Relaxed point defects in La3Pt8Bi (R3m)

Each is one defect in a periodic cell, named by the atoms that it adds and removes. Nearby atoms may have rearranged, and its site needn't be the most stable one. Unless it was free, the lattice is the bulk crystal's, which may come from another functional.

One interstitial C atom (BiCLa3Pt8), relaxed in r2SCAN with the lattice free:
13
Lattice="5.534 0.0115 -0.2848 2.7504 -4.8046 -0.2807 0.4452 -6.6982 -9.8758" pbc="T T T"
C 2.675 -8.025 -9.077
Pt 4.2 -8.907 -8.099
Pt 6.897 -8.901 -8.145
Pt 2.789 -6.444 -7.864
La 5.622 -6.516 -6.412
Pt 2.821 -4.894 -5.59
La 5.716 -3.354 -4.887
Pt 4.395 -5.801 -3.573
Pt 7.17 -5.805 -3.594
Pt 3.03 -3.403 -3.312
Bi 5.326 -3.126 -1.497
Pt 2.866 -1.704 -1.019
La 8.149 -4.758 -0.731

One Pt vacancy (Bi4La12Pt31), relaxed in r2SCAN:
47
Lattice="-5.5583 -3.2091 8.9641 0 6.4182 8.9641 0 0 -26.8922" pbc="T T T"
Pt -1.27 0.802 -20.694
Bi -1.312 3.967 -16.23
Pt -4.082 -0.852 -16.1
La -2.669 1.448 -14.482
La -5.52 -0.022 -13.28
La -2.705 4.771 -13.056
Pt -1.333 2.366 -11.757
Pt -2.699 -0.027 -11.724
Pt -4.108 2.303 -11.73
La -4.873 -0.396 -9.716
Bi -2.593 4.706 -9.513
Pt -2.734 1.784 -9.43
Pt -0.133 6.289 -9.43
Pt -5.48 -1.768 -7.118
Pt -3.988 0.816 -7.118
Pt -1.274 0.894 -7.11
Pt -2.71 3.162 -7.069
Pt -1.314 5.579 -7.069
La -5.367 3.192 -5.518
Pt -5.45 -0.063 -4.947
Pt -2.721 4.78 -4.922
La -2.669 1.469 -4.031
Pt -4.021 -0.888 -2.843
Pt -5.494 1.576 -2.793
Pt -1.234 3.922 -2.841
Pt -4.106 3.955 -2.76
Bi -2.77 2.879 -0.509
Bi -1.099 5.773 -0.509
La -5.207 -0.203 -0.211
La -0.188 0.142 -0.236
Pt -2.731 -0.031 1.776
Pt -1.215 2.288 1.804
Pt -4.191 2.261 1.854
La -2.677 4.755 2.924
La -5.529 -0.017 3.364
Pt -2.646 1.531 3.969
La -5.386 3.181 4.933
Pt -5.453 -1.657 6.121
Pt -4.071 0.737 6.121
Pt -2.616 3.18 6.117
Pt -1.283 5.489 6.117
Pt -2.678 4.755 8.33
Pt -5.315 -0.141 8.412
La -2.996 1.696 8.728
Pt -4.118 3.985 10.74
Pt -5.369 1.513 10.768
Pt -5.428 3.131 12.933

One interstitial H atom (BiHLa3Pt8), relaxed in r2SCAN with the lattice free:
13
Lattice="2.8858 4.854 -0.0118 2.7608 -4.7818 0 0.186 12.8589 -9.0687" pbc="T T T"
Pt 1.59 10.447 -7.432
Pt 4.326 10.467 -7.108
Pt 2.975 12.807 -7.108
H 4.234 5.598 -5.713
La 2.944 8.041 -5.634
Pt 2.901 4.828 -4.916
La 2.963 1.676 -3.994
Pt 1.481 4.009 -2.79
Pt 4.38 4.067 -2.759
Pt 2.982 6.49 -2.759
Pt 2.938 -1.526 -0.479
Bi 2.659 1.501 -0.51
La 2.812 4.777 -0.144
